Relaxed structures from a DFT study of H2 adsorbed on Rh(211) precovered with 2.2 (Cp) per nm²

They can include metastable forms and reference structures, such as a clean host or a free molecule. Learned potentials proposed many of the starting structures, and made any amorphous part.

A slab (C20H22Rh120), relaxed in rev-vdW-DF2 with the first 60 atoms held:
162
Lattice="13.4753 0 0 -2.6951 13.2031 0 0 0 25" pbc="T T F"
Rh 6.738 0 6
Rh -0.27 1.32 6
Rh 6.199 2.641 6
Rh -0.808 3.961 6
Rh 5.66 5.281 6
Rh -1.347 6.601 6
Rh 5.121 7.922 6
Rh -1.887 9.242 6
Rh 4.582 10.562 6
Rh -2.426 11.883 6
Rh 2.156 0.44 6.778
Rh 8.624 1.76 6.778
Rh 1.617 3.081 6.778
Rh 8.085 4.401 6.778
Rh 1.078 5.721 6.778
Rh 7.546 7.042 6.778
Rh 0.539 8.362 6.778
Rh 7.007 9.682 6.778
Rh 0 11.002 6.778
Rh 6.468 12.323 6.778
Rh 11.05 0.88 7.556
Rh 4.043 2.2 7.556
Rh 10.511 3.521 7.556
Rh 3.504 4.841 7.556
Rh 9.972 6.161 7.556
Rh 2.965 7.482 7.556
Rh 9.433 8.802 7.556
Rh 2.426 10.122 7.556
Rh 8.894 11.443 7.556
Rh 1.887 12.763 7.556
Rh 0 0 8.334
Rh 6.468 1.32 8.334
Rh -0.539 2.641 8.334
Rh 5.929 3.961 8.334
Rh -1.078 5.281 8.334
Rh 5.39 6.601 8.334
Rh -1.617 7.922 8.334
Rh 4.851 9.242 8.334
Rh -2.156 10.562 8.334
Rh 4.312 11.883 8.334
Rh 8.894 0.44 9.112
Rh 1.887 1.76 9.112
Rh 8.355 3.081 9.112
Rh 1.347 4.401 9.112
Rh 7.816 5.721 9.112
Rh 0.808 7.042 9.112
Rh 7.277 8.362 9.112
Rh 0.27 9.682 9.112
Rh 6.738 11.002 9.112
Rh -0.269 12.323 9.112
Rh 4.312 0.88 9.89
Rh 10.78 2.2 9.89
Rh 3.773 3.521 9.89
Rh 10.241 4.841 9.89
Rh 3.234 6.161 9.89
Rh 9.702 7.482 9.89
Rh 2.695 8.802 9.89
Rh 9.163 10.122 9.89
Rh 2.156 11.443 9.89
Rh 8.624 12.763 9.89
Rh 13.189 1.314 10.659
Rh 6.179 2.635 10.679
Rh 12.645 3.96 10.67
Rh 5.642 5.276 10.688
Rh 12.121 6.6 10.676
Rh 5.114 7.92 10.655
Rh 11.569 9.238 10.675
Rh 4.564 10.563 10.656
Rh 11.033 11.879 10.659
Rh 4.032 13.201 10.653
Rh 2.142 0.422 11.409
Rh 8.611 1.747 11.405
Rh 1.6 3.065 11.385
Rh 8.051 4.382 11.399
Rh 1.041 5.716 11.397
Rh 7.509 7.041 11.4
Rh 0.498 8.361 11.4
Rh 6.979 9.682 11.395
Rh -0.02 11.009 11.405
Rh 6.453 12.328 11.409
Rh 11.049 0.867 12.188
Rh 4.055 2.181 12.201
Rh 10.523 3.505 12.195
Rh 3.504 4.836 12.163
Rh 9.966 6.165 12.166
Rh 2.965 7.489 12.169
Rh 9.435 8.817 12.196
Rh 2.42 10.139 12.184
Rh 8.89 11.448 12.218
Rh 1.888 12.763 12.183
Rh 6.467 1.297 13.016
Rh 12.931 2.621 13.015
Rh 4.831 9.253 13.019
Rh -2.141 10.583 13.01
Rh 4.313 11.889 13.029
Rh 10.776 13.194 13.031
Rh 5.901 3.918 13.24
Rh 12.375 5.256 13.234
Rh 5.347 6.621 13.228
Rh 11.822 7.947 13.233
Rh 1.833 1.755 13.679
Rh 8.334 3.06 13.667
Rh 1.303 4.361 13.675
Rh 7.747 5.709 13.707
Rh 0.773 7.042 13.716
Rh 7.237 8.384 13.686
Rh 0.276 9.684 13.666
Rh 6.702 10.983 13.675
Rh 8.826 0.423 13.832
Rh -0.329 12.314 13.836
Rh 3.619 3.521 14.424
Rh 10.104 4.846 14.412
Rh 3.1 6.12 14.422
Rh 9.569 7.428 14.418
Rh 2.659 8.785 14.397
Rh 4.243 0.872 14.463
Rh 10.718 2.187 14.457
Rh 9.134 10.118 14.465
Rh 2.108 11.418 14.467
Rh 8.548 12.741 14.47
C 6.077 4.154 15.475
C -0.899 5.491 15.469
C 6.733 5.491 15.484
C 5.615 6.474 15.476
C -0.256 6.834 15.483
C -1.385 7.804 15.466
H 6.638 3.275 15.811
H -0.326 4.618 15.804
H 5.801 7.501 15.81
H -1.219 8.835 15.8
C 8.969 0.491 15.992
C 4.7 4.33 15.995
C 11.195 5.649 15.978
C 4.411 5.786 15.992
C 10.891 7.103 15.982
C -0.162 12.332 15.998
H 8.813 9.752 16.092
H 9.554 10.301 16.1
H 7.536 5.654 16.228
H 0.544 7.002 16.23
H 7.93 0.291 16.28
C 3.125 0.458 16.273
C 9.587 1.81 16.266
C 0.917 11.356 16.278
H -1.198 12.114 16.285
C 7.333 12.7 16.273
C 11.252 0.185 16.573
C 4.522 0.297 16.565
H 2.52 1.318 16.561
C 10.979 1.621 16.565
H 9.002 2.683 16.561
H 0.717 10.327 16.578
H 7.108 11.671 16.552
C 2.129 12.069 16.57
H 4.356 3.711 16.837
H 10.856 5.021 16.818
H 3.851 6.234 16.827
H 10.336 7.54 16.826
H 5.159 1.041 17.048
H 11.632 2.353 17.042
H 3.013 11.643 17.046
H 9.429 12.949 17.058

A slab (C20H22Rh120), relaxed in rev-vdW-DF2 with the first 60 atoms held:
162
Lattice="13.4753 0 0 -2.6951 13.2031 0 0 0 25" pbc="T T F"
Rh 6.738 0 6
Rh -0.27 1.32 6
Rh 6.199 2.641 6
Rh -0.808 3.961 6
Rh 5.66 5.281 6
Rh -1.347 6.601 6
Rh 5.121 7.922 6
Rh -1.887 9.242 6
Rh 4.582 10.562 6
Rh -2.426 11.883 6
Rh 2.156 0.44 6.778
Rh 8.624 1.76 6.778
Rh 1.617 3.081 6.778
Rh 8.085 4.401 6.778
Rh 1.078 5.721 6.778
Rh 7.546 7.042 6.778
Rh 0.539 8.362 6.778
Rh 7.007 9.682 6.778
Rh 0 11.002 6.778
Rh 6.468 12.323 6.778
Rh 11.05 0.88 7.556
Rh 4.043 2.2 7.556
Rh 10.511 3.521 7.556
Rh 3.504 4.841 7.556
Rh 9.972 6.161 7.556
Rh 2.965 7.482 7.556
Rh 9.433 8.802 7.556
Rh 2.426 10.122 7.556
Rh 8.894 11.443 7.556
Rh 1.887 12.763 7.556
Rh 0 0 8.334
Rh 6.468 1.32 8.334
Rh -0.539 2.641 8.334
Rh 5.929 3.961 8.334
Rh -1.078 5.281 8.334
Rh 5.39 6.601 8.334
Rh -1.617 7.922 8.334
Rh 4.851 9.242 8.334
Rh -2.156 10.562 8.334
Rh 4.312 11.883 8.334
Rh 8.894 0.44 9.112
Rh 1.887 1.76 9.112
Rh 8.355 3.081 9.112
Rh 1.347 4.401 9.112
Rh 7.816 5.721 9.112
Rh 0.808 7.042 9.112
Rh 7.277 8.362 9.112
Rh 0.27 9.682 9.112
Rh 6.738 11.002 9.112
Rh -0.269 12.323 9.112
Rh 4.312 0.88 9.89
Rh 10.78 2.2 9.89
Rh 3.773 3.521 9.89
Rh 10.241 4.841 9.89
Rh 3.234 6.161 9.89
Rh 9.702 7.482 9.89
Rh 2.695 8.802 9.89
Rh 9.163 10.122 9.89
Rh 2.156 11.443 9.89
Rh 8.624 12.763 9.89
Rh 6.724 -0.001 10.66
Rh 13.198 1.315 10.66
Rh 6.183 2.634 10.67
Rh 12.649 3.956 10.658
Rh 5.644 5.272 10.657
Rh 12.11 6.599 10.656
Rh 5.098 7.915 10.657
Rh 11.571 9.243 10.661
Rh 4.559 10.569 10.664
Rh 11.036 11.881 10.66
Rh 2.145 0.429 11.417
Rh 8.61 1.749 11.426
Rh 1.602 3.072 11.404
Rh 8.073 4.398 11.418
Rh 1.065 5.717 11.392
Rh 7.531 7.021 11.409
Rh 0.524 8.365 11.393
Rh 6.982 9.679 11.395
Rh -0.022 11.006 11.425
Rh 6.451 12.343 11.422
Rh 11.05 0.884 12.185
Rh 4.048 2.2 12.219
Rh 10.512 3.522 12.212
Rh 3.505 4.839 12.225
Rh 9.972 6.156 12.187
Rh 2.96 7.48 12.206
Rh 9.439 8.789 12.19
Rh 2.428 10.126 12.234
Rh 8.891 11.461 12.192
Rh 1.886 12.763 12.196
Rh 13.47 0.007 13.033
Rh 6.465 1.312 13.026
Rh -0.541 2.65 13.029
Rh 5.945 3.967 13.018
Rh 12.388 5.281 13.029
Rh 5.395 6.599 13.001
Rh 11.855 7.919 13.027
Rh 4.842 9.246 13.001
Rh 11.312 10.562 13.037
Rh 4.307 11.888 13.024
Rh 1.844 1.774 13.676
Rh 8.334 3.072 13.668
Rh 1.315 4.418 13.694
Rh 0.756 7.023 13.676
Rh 7.249 8.379 13.671
Rh 0.258 9.644 13.68
Rh 6.716 10.967 13.667
Rh 7.751 5.732 13.831
Rh -0.337 12.311 13.814
Rh 8.84 0.416 13.9
Rh 10.783 2.183 14.442
Rh 9.111 10.107 14.396
Rh 4.228 0.875 14.468
Rh 3.731 3.519 14.459
Rh 10.167 4.835 14.467
Rh 3.194 6.155 14.493
Rh 9.641 7.499 14.464
Rh 2.643 8.769 14.51
Rh 2.08 11.431 14.478
Rh 8.589 12.709 14.476
C 8.754 1.078 16.032
C 7.889 5.832 15.99
C -0.232 12.334 15.97
C 6.12 12.851 15.984
H 4.203 3.402 16.086
H 3.289 3.516 16.099
H 5.26 12.19 16.09
C 3.016 0.473 16.242
H 7.832 1.644 16.181
H -1.266 12.09 16.239
C 10.1 1.601 16.35
C 8.923 4.812 16.257
H 6.849 5.648 16.284
C 8.538 7.132 16.28
H 5.492 8.132 16.285
C 0.867 11.388 16.267
C 7.502 12.443 16.313
C 4.445 7.849 16.387
C 10.969 0.435 16.517
H 2.383 1.325 16.491
H 8.658 3.797 16.544
C 3.954 6.507 16.485
C 2.512 6.573 16.525
C 2.14 7.994 16.534
C 3.358 8.768 16.534
C 4.407 0.354 16.577
C 10.165 5.464 16.564
C 9.925 6.906 16.57
H 7.978 8.017 16.587
H 0.675 10.362 16.575
C 2.053 12.136 16.581
H 4.573 5.65 16.742
H 7.733 11.47 16.749
H 3.476 9.805 16.84
H 1.849 5.783 16.876
H 1.165 8.339 16.873
H 11.928 0.479 17.032
H 10.237 2.489 16.975
H 11.028 5.002 17.046
H 10.6 7.624 17.037
H 5.007 1.111 17.083
H 2.931 11.755 17.101

A slab (C20H22Rh120), relaxed in rev-vdW-DF2 with the first 60 atoms held:
162
Lattice="13.4753 0 0 -2.6951 13.2031 0 0 0 25" pbc="T T F"
Rh 6.738 0 6
Rh -0.27 1.32 6
Rh 6.199 2.641 6
Rh -0.808 3.961 6
Rh 5.66 5.281 6
Rh -1.347 6.601 6
Rh 5.121 7.922 6
Rh -1.887 9.242 6
Rh 4.582 10.562 6
Rh -2.426 11.883 6
Rh 2.156 0.44 6.778
Rh 8.624 1.76 6.778
Rh 1.617 3.081 6.778
Rh 8.085 4.401 6.778
Rh 1.078 5.721 6.778
Rh 7.546 7.042 6.778
Rh 0.539 8.362 6.778
Rh 7.007 9.682 6.778
Rh 0 11.002 6.778
Rh 6.468 12.323 6.778
Rh 11.05 0.88 7.556
Rh 4.043 2.2 7.556
Rh 10.511 3.521 7.556
Rh 3.504 4.841 7.556
Rh 9.972 6.161 7.556
Rh 2.965 7.482 7.556
Rh 9.433 8.802 7.556
Rh 2.426 10.122 7.556
Rh 8.894 11.443 7.556
Rh 1.887 12.763 7.556
Rh 0 0 8.334
Rh 6.468 1.32 8.334
Rh -0.539 2.641 8.334
Rh 5.929 3.961 8.334
Rh -1.078 5.281 8.334
Rh 5.39 6.601 8.334
Rh -1.617 7.922 8.334
Rh 4.851 9.242 8.334
Rh -2.156 10.562 8.334
Rh 4.312 11.883 8.334
Rh 8.894 0.44 9.112
Rh 1.887 1.76 9.112
Rh 8.355 3.081 9.112
Rh 1.347 4.401 9.112
Rh 7.816 5.721 9.112
Rh 0.808 7.042 9.112
Rh 7.277 8.362 9.112
Rh 0.27 9.682 9.112
Rh 6.738 11.002 9.112
Rh -0.269 12.323 9.112
Rh 4.312 0.88 9.89
Rh 10.78 2.2 9.89
Rh 3.773 3.521 9.89
Rh 10.241 4.841 9.89
Rh 3.234 6.161 9.89
Rh 9.702 7.482 9.89
Rh 2.695 8.802 9.89
Rh 9.163 10.122 9.89
Rh 2.156 11.443 9.89
Rh 8.624 12.763 9.89
Rh 4.037 13.201 10.648
Rh 13.189 1.314 10.657
Rh 6.18 2.636 10.672
Rh 12.645 3.959 10.669
Rh 5.642 5.276 10.688
Rh 12.121 6.601 10.675
Rh 5.113 7.921 10.654
Rh 11.57 9.238 10.675
Rh 4.563 10.563 10.656
Rh 11.033 11.879 10.658
Rh 2.143 0.417 11.417
Rh 8.607 1.746 11.409
Rh 1.601 3.065 11.386
Rh 8.051 4.382 11.399
Rh 1.041 5.715 11.395
Rh 7.509 7.041 11.4
Rh 0.499 8.36 11.4
Rh 6.979 9.682 11.396
Rh -0.022 11.016 11.415
Rh 6.45 12.327 11.413
Rh 11.047 0.866 12.188
Rh 4.052 2.182 12.197
Rh 10.524 3.503 12.194
Rh 3.504 4.837 12.165
Rh 9.967 6.166 12.166
Rh 2.966 7.491 12.17
Rh 9.437 8.816 12.196
Rh 2.415 10.146 12.192
Rh 8.888 11.447 12.218
Rh 1.889 12.761 12.176
Rh 6.465 1.296 13.012
Rh 12.933 2.62 13.013
Rh 4.829 9.253 13.018
Rh -2.146 10.579 13.001
Rh 4.307 11.892 13.032
Rh 10.771 13.193 13.019
Rh 5.9 3.921 13.239
Rh 12.375 5.252 13.231
Rh 5.348 6.623 13.226
Rh 11.822 7.942 13.235
Rh 1.837 1.759 13.677
Rh 8.334 3.06 13.667
Rh 1.306 4.359 13.675
Rh 7.748 5.71 13.707
Rh 0.775 7.038 13.714
Rh 7.237 8.384 13.686
Rh 0.273 9.678 13.661
Rh 6.7 10.983 13.676
Rh 8.825 0.423 13.835
Rh -0.332 12.32 13.892
Rh 4.299 0.887 14.435
Rh 3.622 3.522 14.429
Rh 10.102 4.845 14.41
Rh 3.101 6.121 14.422
Rh 9.571 7.427 14.422
Rh 2.656 8.783 14.399
Rh 10.72 2.188 14.456
Rh 9.13 10.119 14.469
Rh 2.12 11.41 14.474
Rh 8.55 12.74 14.472
C 6.077 4.163 15.475
C -0.897 5.472 15.465
C 6.735 5.5 15.483
C 5.618 6.484 15.473
C -0.25 6.812 15.481
C -1.378 7.785 15.464
H 6.637 3.285 15.816
H -0.326 4.596 15.797
H 5.806 7.511 15.806
H -1.201 8.808 15.81
C 8.976 0.495 15.995
C 4.7 4.343 15.996
C 11.198 5.633 15.977
C 4.413 5.798 15.991
C 10.897 7.086 15.981
C -0.357 11.627 15.987
C -0.487 13.053 16.008
H 1.264 0.381 16.138
H 8.791 9.706 16.077
H 9.506 10.297 16.112
H -1.194 10.941 16.121
H 7.537 5.662 16.229
H 0.548 6.978 16.23
H 7.938 0.295 16.284
C 3.52 0.44 16.332
C 9.595 1.814 16.267
C 1.044 11.288 16.32
C 7.34 12.704 16.276
C 1.754 12.53 16.506
C 11.259 0.188 16.574
C 10.988 1.625 16.564
H 9.011 2.687 16.562
H 7.115 11.675 16.56
H 4.361 3.728 16.844
H 10.859 5.004 16.816
H 3.855 6.248 16.826
H 10.346 7.524 16.829
H 1.315 10.351 16.811
H 3.598 1.362 16.915
H 11.641 2.358 17.041
H 2.712 12.621 17.017
H 9.435 12.951 17.063

A slab (C20H22Rh120), relaxed in rev-vdW-DF2 with the first 60 atoms held:
162
Lattice="13.4753 0 0 -2.6951 13.2031 0 0 0 25" pbc="T T F"
Rh 6.738 0 6
Rh -0.27 1.32 6
Rh 6.199 2.641 6
Rh -0.808 3.961 6
Rh 5.66 5.281 6
Rh -1.347 6.601 6
Rh 5.121 7.922 6
Rh -1.887 9.242 6
Rh 4.582 10.562 6
Rh -2.426 11.883 6
Rh 2.156 0.44 6.778
Rh 8.624 1.76 6.778
Rh 1.617 3.081 6.778
Rh 8.085 4.401 6.778
Rh 1.078 5.721 6.778
Rh 7.546 7.042 6.778
Rh 0.539 8.362 6.778
Rh 7.007 9.682 6.778
Rh 0 11.002 6.778
Rh 6.468 12.323 6.778
Rh 11.05 0.88 7.556
Rh 4.043 2.2 7.556
Rh 10.511 3.521 7.556
Rh 3.504 4.841 7.556
Rh 9.972 6.161 7.556
Rh 2.965 7.482 7.556
Rh 9.433 8.802 7.556
Rh 2.426 10.122 7.556
Rh 8.894 11.443 7.556
Rh 1.887 12.763 7.556
Rh 0 0 8.334
Rh 6.468 1.32 8.334
Rh -0.539 2.641 8.334
Rh 5.929 3.961 8.334
Rh -1.078 5.281 8.334
Rh 5.39 6.601 8.334
Rh -1.617 7.922 8.334
Rh 4.851 9.242 8.334
Rh -2.156 10.562 8.334
Rh 4.312 11.883 8.334
Rh 8.894 0.44 9.112
Rh 1.887 1.76 9.112
Rh 8.355 3.081 9.112
Rh 1.347 4.401 9.112
Rh 7.816 5.721 9.112
Rh 0.808 7.042 9.112
Rh 7.277 8.362 9.112
Rh 0.27 9.682 9.112
Rh 6.738 11.002 9.112
Rh -0.269 12.323 9.112
Rh 4.312 0.88 9.89
Rh 10.78 2.2 9.89
Rh 3.773 3.521 9.89
Rh 10.241 4.841 9.89
Rh 3.234 6.161 9.89
Rh 9.702 7.482 9.89
Rh 2.695 8.802 9.89
Rh 9.163 10.122 9.89
Rh 2.156 11.443 9.89
Rh 8.624 12.763 9.89
Rh 13.19 1.314 10.661
Rh 6.179 2.637 10.661
Rh 12.649 3.956 10.653
Rh 5.641 5.277 10.661
Rh 12.111 6.601 10.656
Rh 5.102 7.92 10.667
Rh 11.572 9.242 10.665
Rh 4.564 10.563 10.662
Rh 11.043 11.882 10.655
Rh 4.028 13.196 10.662
Rh 2.142 0.431 11.415
Rh 8.602 1.754 11.392
Rh 1.597 3.072 11.406
Rh 8.065 4.412 11.407
Rh 1.067 5.717 11.392
Rh 7.53 7.036 11.422
Rh 0.526 8.363 11.395
Rh 6.987 9.689 11.431
Rh -0.017 11.005 11.422
Rh 6.46 12.297 11.421
Rh 11.051 0.865 12.189
Rh 4.045 2.19 12.214
Rh 10.511 3.532 12.188
Rh 3.504 4.841 12.233
Rh 9.97 6.165 12.186
Rh 2.968 7.475 12.207
Rh 9.436 8.797 12.213
Rh 2.43 10.121 12.23
Rh 8.898 11.44 12.183
Rh 1.887 12.759 12.195
Rh 6.459 1.32 13.026
Rh 12.926 2.645 13.033
Rh 5.942 3.96 13.018
Rh 12.392 5.282 13.021
Rh 5.399 6.595 13.007
Rh 11.851 7.918 13.033
Rh 4.846 9.256 13.009
Rh 11.316 10.559 13.025
Rh 4.307 11.889 13.025
Rh 10.778 13.195 13.028
Rh 8.859 0.466 13.666
Rh 1.843 1.77 13.675
Rh 8.334 3.053 13.671
Rh 1.315 4.42 13.692
Rh 0.757 7.018 13.677
Rh 7.26 8.364 13.669
Rh 0.251 9.642 13.68
Rh 7.761 5.694 13.834
Rh -0.341 12.312 13.809
Rh 6.683 11.01 13.908
Rh 10.73 2.195 14.393
Rh 9.161 10.142 14.445
Rh 4.231 0.859 14.473
Rh 3.725 3.508 14.454
Rh 10.19 4.799 14.459
Rh 3.195 6.137 14.54
Rh 9.637 7.457 14.473
Rh 2.649 8.757 14.486
Rh 2.071 11.416 14.473
Rh 8.583 12.803 14.47
C 7.928 5.656 15.993
C 6.889 10.405 16.043
C 6.38 11.743 15.991
C -0.256 12.328 15.959
H 4.214 3.243 16.055
H 3.305 3.401 16.091
H 5.329 12.017 16.102
H 5.566 7.547 16.192
H 6.27 9.528 16.219
C 0.805 11.339 16.241
H -1.298 12.119 16.225
C 3.042 0.442 16.252
C 9.019 4.694 16.273
H 6.899 5.416 16.288
C 8.504 6.99 16.269
C 4.487 7.479 16.318
C 7.49 12.662 16.315
C 3.578 8.601 16.405
C 8.332 10.453 16.358
H 2.439 1.307 16.526
C 2.247 8.05 16.523
H 0.567 10.312 16.513
C 8.671 11.869 16.52
C 4.428 0.261 16.582
H 8.827 3.66 16.561
C 10.221 5.422 16.567
C 3.784 6.268 16.585
C 2.381 6.587 16.569
C 9.902 6.849 16.568
H 7.888 7.833 16.577
C 2.017 12.03 16.58
H 10.016 0.449 16.741
H 3.893 9.608 16.681
H 4.247 5.34 16.909
H 1.579 5.919 16.881
H 1.379 8.56 16.937
H 11.116 5.008 17.032
H 10.53 7.6 17.049
H 8.803 9.694 16.991
H 9.568 12.211 17.035
H 5.062 0.992 17.085
H 2.869 11.597 17.106

A slab (C20H22Rh120), relaxed in rev-vdW-DF2 with the first 60 atoms held:
162
Lattice="13.4753 0 0 -2.6951 13.2031 0 0 0 25" pbc="T T F"
Rh 6.738 0 6
Rh -0.27 1.32 6
Rh 6.199 2.641 6
Rh -0.808 3.961 6
Rh 5.66 5.281 6
Rh -1.347 6.601 6
Rh 5.121 7.922 6
Rh -1.887 9.242 6
Rh 4.582 10.562 6
Rh -2.426 11.883 6
Rh 2.156 0.44 6.778
Rh 8.624 1.76 6.778
Rh 1.617 3.081 6.778
Rh 8.085 4.401 6.778
Rh 1.078 5.721 6.778
Rh 7.546 7.042 6.778
Rh 0.539 8.362 6.778
Rh 7.007 9.682 6.778
Rh 0 11.002 6.778
Rh 6.468 12.323 6.778
Rh 11.05 0.88 7.556
Rh 4.043 2.2 7.556
Rh 10.511 3.521 7.556
Rh 3.504 4.841 7.556
Rh 9.972 6.161 7.556
Rh 2.965 7.482 7.556
Rh 9.433 8.802 7.556
Rh 2.426 10.122 7.556
Rh 8.894 11.443 7.556
Rh 1.887 12.763 7.556
Rh 0 0 8.334
Rh 6.468 1.32 8.334
Rh -0.539 2.641 8.334
Rh 5.929 3.961 8.334
Rh -1.078 5.281 8.334
Rh 5.39 6.601 8.334
Rh -1.617 7.922 8.334
Rh 4.851 9.242 8.334
Rh -2.156 10.562 8.334
Rh 4.312 11.883 8.334
Rh 8.894 0.44 9.112
Rh 1.887 1.76 9.112
Rh 8.355 3.081 9.112
Rh 1.347 4.401 9.112
Rh 7.816 5.721 9.112
Rh 0.808 7.042 9.112
Rh 7.277 8.362 9.112
Rh 0.27 9.682 9.112
Rh 6.738 11.002 9.112
Rh -0.269 12.323 9.112
Rh 4.312 0.88 9.89
Rh 10.78 2.2 9.89
Rh 3.773 3.521 9.89
Rh 10.241 4.841 9.89
Rh 3.234 6.161 9.89
Rh 9.702 7.482 9.89
Rh 2.695 8.802 9.89
Rh 9.163 10.122 9.89
Rh 2.156 11.443 9.89
Rh 8.624 12.763 9.89
Rh 13.187 1.313 10.659
Rh 6.178 2.639 10.659
Rh 12.648 3.963 10.659
Rh 5.644 5.283 10.659
Rh 12.116 6.602 10.661
Rh 5.115 7.92 10.665
Rh 11.575 9.238 10.671
Rh 4.568 10.559 10.664
Rh 11.042 11.88 10.656
Rh 4.028 13.195 10.662
Rh 2.14 0.422 11.408
Rh 8.603 1.755 11.391
Rh 1.588 3.076 11.398
Rh 8.056 4.409 11.412
Rh 1.062 5.741 11.421
Rh 7.534 7.037 11.421
Rh 0.527 8.351 11.427
Rh 6.988 9.686 11.432
Rh -0.016 10.998 11.422
Rh 6.458 12.295 11.42
Rh 11.049 0.863 12.193
Rh 4.044 2.187 12.191
Rh 10.508 3.534 12.192
Rh 3.499 4.859 12.193
Rh 9.97 6.165 12.191
Rh 2.969 7.487 12.188
Rh 9.435 8.799 12.221
Rh 2.426 10.126 12.218
Rh 8.897 11.438 12.184
Rh 1.886 12.756 12.193
Rh 6.456 1.317 13.024
Rh 12.918 2.638 13.026
Rh 5.916 3.961 13.036
Rh 12.392 5.286 13.017
Rh 5.386 6.605 13.035
Rh 11.85 7.914 13.03
Rh 4.842 9.248 13.025
Rh 11.315 10.567 13.027
Rh 4.303 11.886 13.025
Rh 10.774 13.196 13.028
Rh 8.856 0.463 13.665
Rh 1.848 1.777 13.671
Rh 8.327 3.05 13.67
Rh 1.321 4.366 13.665
Rh 7.251 8.36 13.67
Rh 0.243 9.672 13.67
Rh 7.755 5.688 13.818
Rh -0.342 12.326 13.813
Rh 0.754 7.017 13.896
Rh 6.68 11.005 13.899
Rh 10.723 2.192 14.396
Rh 3.716 3.504 14.397
Rh 2.691 8.786 14.448
Rh 9.158 10.136 14.447
Rh 4.233 0.894 14.469
Rh 10.183 4.796 14.468
Rh 3.198 6.108 14.476
Rh 9.627 7.451 14.479
Rh 2.071 11.436 14.482
Rh 8.572 12.798 14.475
C 7.889 5.636 15.977
C 0.727 6.245 15.981
C 0.664 7.675 16.032
C 6.856 10.356 16.031
C 6.361 11.699 15.985
C -0.257 12.407 15.967
H -0.132 5.581 16.085
H 5.311 11.977 16.094
H 6.855 5.394 16.248
H -0.26 8.239 16.179
H 6.222 9.479 16.178
H -1.302 12.208 16.234
C 3.054 0.518 16.256
C 8.986 4.684 16.268
C 2.108 5.839 16.312
C 8.448 6.974 16.255
C 0.794 11.409 16.253
C 7.478 12.608 16.315
C 2.007 8.2 16.354
C 8.298 10.391 16.352
H 2.464 1.393 16.532
H 7.538 1.456 16.539
C 2.878 7.034 16.52
H 7.81 7.808 16.54
H 0.546 10.39 16.543
C 8.651 11.803 16.518
C 4.438 0.325 16.581
H 8.802 3.65 16.558
C 10.175 5.424 16.579
C 9.842 6.849 16.577
C 2.015 12.089 16.581
H 2.339 4.865 16.746
H 10.012 0.39 16.755
H 3.834 7.076 17.041
H 2.14 9.086 16.984
H 8.765 9.626 16.98
H 9.55 12.134 17.037
H 5.081 1.056 17.07
H 11.059 5.017 17.073
H 10.448 7.603 17.082
H 2.87 11.646 17.095
H 7.61 1.411 17.29
